Relaxed structures: Fd-3m LiZn(111) on P42/nmc ZrO2(101)

3 cells of LiZn(111) on 2 of ZrO2(101), with [11-2] along [010]; the film is strained by −1.9% and −3.4% in the plane and +1.0% along its normal. The learned potential PET-MAD placed the film on the substrate, for up to three pairs of terminations. DFT then relaxed up to 6 Å on each side of the interface, with the rest of the substrate held and the rest of the film rigid, and the same atoms of each slab alone.

The interface (24 Li, 56 O, 24 Zn and 28 Zr atoms), relaxed in r2SCAN+rVV10:
132
Lattice="-7.1917 0 0 -3.5958 -6.3232 0 0 0 48" pbc="T T F"
O -5.413 -0.567 6.636
O -1.818 -0.567 6.636
O -7.19 -4.065 6.851
O -3.594 -4.065 6.851
Zr -8.994 -5.008 7.465
Zr -5.399 -5.008 7.465
Zr -7.173 -1.747 7.582
Zr -3.577 -1.747 7.582
O -5.387 -2.622 8.153
O -1.791 -2.622 8.153
O -7.2 -6.211 8.413
O -3.604 -6.211 8.413
O -8.995 -4.787 9.549
O -5.399 -4.787 9.549
O -7.187 -2.025 9.817
O -3.591 -2.025 9.817
Zr -5.392 -2.908 10.41
Zr -1.796 -2.908 10.41
Zr -7.19 -6.034 10.464
Zr -3.594 -6.034 10.464
O -5.393 -0.58 11.036
O -1.797 -0.58 11.036
O -7.193 -4.152 11.316
O -3.597 -4.152 11.316
O -5.394 -2.713 12.499
O -1.798 -2.713 12.499
O -7.192 -6.301 12.794
O -3.596 -6.301 12.794
Zr -7.192 -3.995 13.386
Zr -3.596 -3.995 13.386
Zr -5.394 -0.834 13.386
Zr -1.798 -0.834 13.386
O -8.99 -4.852 13.978
O -5.394 -4.852 13.978
O -7.192 -2.117 14.273
O -3.596 -2.117 14.273
O -5.394 -0.668 15.457
O -1.798 -0.668 15.457
O -7.192 -4.256 15.752
O -3.596 -4.256 15.752
Zr -8.99 -5.112 16.344
Zr -5.394 -5.112 16.344
Zr -7.192 -1.951 16.344
Zr -3.596 -1.951 16.344
O -5.394 -2.807 16.936
O -1.798 -2.807 16.936
O -7.192 -0.072 17.231
O -3.596 -0.072 17.231
O -8.99 -4.946 18.415
O -5.394 -4.946 18.415
O -7.192 -2.211 18.709
O -3.596 -2.211 18.709
Zr -7.192 -6.229 19.302
Zr -3.596 -6.229 19.302
Zr -5.394 -3.067 19.302
Zr -1.798 -3.067 19.302
O -5.394 -0.762 19.894
O -1.798 -0.762 19.894
O -7.192 -4.35 20.188
O -3.596 -4.35 20.188
O -5.363 -2.9 21.375
O -1.768 -2.879 21.377
O -7.255 -0.168 21.67
O -3.562 -0.213 21.658
Zr -7.263 -4.155 22.239
Zr -3.617 -4.223 22.265
Zr -5.411 -0.976 22.27
Zr -1.811 -1.045 22.258
O -9.011 -5.099 22.545
O -5.47 -5.013 22.94
O -3.532 -2.373 23.208
O -7.116 -2.27 23.161
O -5.173 -0.719 24.31
O -1.737 -0.89 24.362
O -3.549 -4.728 24.61
O -7.418 -4.42 24.584
Zr -5.559 -5.205 25.047
Zr -7.327 -2.225 25.204
Zr -3.644 -1.988 25.196
Zr -9.102 -5.403 25.592
O -5.399 -3.096 25.64
O -1.955 -3.014 26.002
O -3.397 -0.114 26.16
O -6.866 -0.58 26.269
Li -2.358 -3.153 27.849
Li -6.744 -5.901 27.91
Li -6.588 -0.937 28.031
Zn -5.233 -3.294 29.032
Zn -8.904 -5.303 29.056
Zn -1.69 -1.156 29.425
Zn -4.086 -5.336 29.811
Zn -7.613 -3.275 29.792
Zn -4.167 -1.167 29.831
Li -6.506 -5.393 30.738
Li -2.861 -3.244 30.732
Li -6.526 -1.121 30.794
Li -8.898 -5.354 31.662
Li -5.308 -3.249 31.659
Li -1.728 -1.131 31.887
Zn -4.107 -5.332 32.529
Zn -7.704 -3.262 32.516
Zn -4.144 -1.148 32.519
Zn -6.525 -5.354 33.437
Zn -2.929 -3.246 33.437
Zn -6.525 -1.138 33.437
Li -8.923 -5.354 34.325
Li -5.327 -3.247 34.325
Li -1.731 -1.139 34.325
Li -4.123 -5.354 35.199
Li -7.719 -3.246 35.199
Li -4.123 -1.138 35.199
Zn -6.521 -5.354 36.089
Zn -2.925 -3.247 36.089
Zn -6.521 -1.139 36.089
Zn -8.93 -5.354 36.994
Zn -5.334 -3.246 36.994
Zn -1.738 -1.138 36.994
Li -4.143 -5.355 37.734
Li -7.739 -3.247 37.734
Li -4.143 -1.139 37.734
Li -6.547 -5.355 38.717
Li -2.951 -3.248 38.717
Li -6.547 -1.14 38.717
Zn -8.951 -5.357 39.72
Zn -5.355 -3.249 39.72
Zn -1.759 -1.141 39.72
Zn -4.17 -5.357 40.235
Zn -7.766 -3.249 40.235
Zn -4.17 -1.141 40.235
Li -6.58 -5.357 41.444
Li -2.984 -3.249 41.444
Li -6.58 -1.141 41.444

The strained slab of Fd-3m LiZn(111) alone (24 Li and 24 Zn atoms), relaxed in r2SCAN+rVV10:
48
Lattice="-7.1917 0 0 -3.5958 -6.3232 0 0 0 26.88" pbc="T T F"
Li -6.453 -5.35 6.671
Li -2.857 -3.242 6.67
Li -6.454 -1.134 6.67
Zn -8.862 -5.352 7.874
Zn -5.266 -3.244 7.872
Zn -1.67 -1.137 7.875
Zn -4.078 -5.355 8.436
Zn -7.674 -3.248 8.436
Zn -4.079 -1.14 8.436
Li -6.484 -5.35 9.462
Li -2.887 -3.241 9.462
Li -6.484 -1.133 9.462
Li -8.895 -5.346 10.413
Li -5.299 -3.238 10.411
Li -1.703 -1.13 10.414
Zn -4.108 -5.347 11.186
Zn -7.704 -3.24 11.186
Zn -4.109 -1.132 11.186
Zn -6.515 -5.345 12.113
Zn -2.919 -3.237 12.113
Zn -6.515 -1.13 12.113
Li -8.912 -5.346 13.002
Li -5.316 -3.238 13.002
Li -1.721 -1.13 13.002
Li -4.113 -5.345 13.876
Li -7.708 -3.238 13.876
Li -4.113 -1.13 13.876
Zn -6.511 -5.346 14.766
Zn -2.915 -3.238 14.766
Zn -6.511 -1.13 14.766
Zn -8.92 -5.345 15.67
Zn -5.324 -3.237 15.67
Zn -1.728 -1.13 15.67
Li -4.133 -5.346 16.41
Li -7.728 -3.238 16.41
Li -4.133 -1.131 16.41
Li -6.536 -5.347 17.394
Li -2.941 -3.239 17.394
Li -6.536 -1.132 17.394
Zn -8.941 -5.349 18.396
Zn -5.345 -3.241 18.396
Zn -1.749 -1.133 18.396
Zn -4.16 -5.348 18.911
Zn -7.755 -3.241 18.911
Zn -4.16 -1.133 18.911
Li -6.57 -5.348 20.121
Li -2.974 -3.241 20.121
Li -6.57 -1.133 20.121
